Relaxed structures: R-3m Ge4As2Te7(0001) on Immm Sr2PdO3(001)

2 cells of Ge4As2Te7(0001) on 2 of Sr2PdO3(001), with [1-210] along [010]; the film is strained by −1.9% and −3.6% in the plane and +2.8% along its normal. The learned potential PET-MAD placed the film on the substrate, for up to three pairs of terminations. DFT then relaxed up to 6 Å on each side of the interface, with the rest of the substrate held and the rest of the film rigid, and the same atoms of each slab alone.

The interface (4 As, 8 Ge, 24 O, 8 Pd, 16 Sr and 14 Te atoms), relaxed in r2SCAN+rVV10:
74
Lattice="0 3.9924 0 -7.0367 0 0 0 0 61.44" pbc="T T F"
O -5.276 1.996 6.967
O -1.757 1.996 6.967
Sr -3.522 3.991 7.106
Sr -0.003 3.991 7.106
O -5.284 3.991 8.923
O -1.766 3.991 8.923
Pd -5.275 1.994 9.005
Pd -1.757 1.994 9.005
Sr -3.521 3.992 10.869
Sr -0.003 3.992 10.869
O -5.276 1.995 11.054
O -1.758 1.995 11.054
O -3.518 0 13.333
O 0 0 13.333
Sr -5.277 1.996 13.503
Sr -1.759 1.996 13.503
Pd -3.518 0 15.382
Pd 0 0 15.382
O -3.518 1.996 15.382
O 0 1.996 15.382
Sr -5.277 1.996 17.261
Sr -1.759 1.996 17.261
O -3.518 0 17.431
O 0 0 17.431
O -5.277 1.996 19.723
O -1.759 1.996 19.723
Sr -3.518 0 19.892
Sr 0 0 19.892
O -5.277 0 21.772
O -1.759 0 21.772
Pd -5.277 1.996 21.772
Pd -1.759 1.996 21.772
Sr -3.518 0 23.651
Sr 0 0 23.651
O -5.277 1.996 23.821
O -1.759 1.996 23.821
O -0.014 0.002 26.1
O -3.532 3.99 26.101
Sr -5.25 1.996 26.281
Sr -1.731 1.996 26.281
Pd -0.039 0.007 28.163
O -6.907 2.003 28.207
O -3.388 1.988 28.209
Pd -3.557 3.984 28.163
Sr -5.239 1.979 30.066
Sr -1.719 2.013 30.068
O -0.025 0.011 30.192
O -3.543 3.98 30.192
Te -3.112 0.947 33.232
Te -6.631 2.925 33.241
As -5.455 1.034 34.837
As -1.942 2.821 34.846
Te -0.725 0.952 36.709
Te -4.243 2.918 36.707
Ge -3.057 0.932 38.46
Ge -6.575 2.929 38.46
Te -5.405 0.935 40.288
Te -1.886 2.931 40.288
Ge -0.715 0.931 42.061
Ge -4.233 2.927 42.061
Te -3.056 0.936 43.857
Te -6.574 2.932 43.857
Ge -5.412 0.93 45.676
Ge -1.894 2.927 45.676
Te -0.708 0.936 47.428
Te -4.227 2.932 47.428
Ge -3.069 0.929 49.276
Ge -6.588 2.925 49.276
Te -5.381 0.937 50.981
Te -1.862 2.933 50.981
As -0.699 0.926 52.863
As -4.217 2.923 52.863
Te -3.012 0.936 54.454
Te -6.531 2.932 54.454

The strained slab of R-3m Ge4As2Te7(0001) alone (4 As, 8 Ge and 14 Te atoms), relaxed in r2SCAN+rVV10:
26
Lattice="0 3.9924 0 -7.0367 0 0 0 0 34.56" pbc="T T F"
Te -3.082 0.931 6.686
Te -6.6 2.927 6.686
As -5.368 0.924 8.259
As -1.85 2.92 8.259
Te -0.711 0.931 10.135
Te -4.229 2.927 10.135
Ge -3.028 0.927 11.875
Ge -6.546 2.923 11.875
Te -5.375 0.929 13.703
Te -1.857 2.926 13.703
Ge -0.685 0.925 15.477
Ge -4.204 2.922 15.477
Te -3.027 0.93 17.272
Te -6.545 2.927 17.272
Ge -5.383 0.925 19.091
Ge -1.865 2.921 19.091
Te -0.679 0.931 20.844
Te -4.198 2.927 20.844
Ge -3.04 0.923 22.692
Ge -6.559 2.919 22.692
Te -5.352 0.931 24.397
Te -1.833 2.928 24.397
As -0.669 0.921 26.278
As -4.188 2.917 26.278
Te -2.983 0.93 27.869
Te -6.501 2.926 27.869
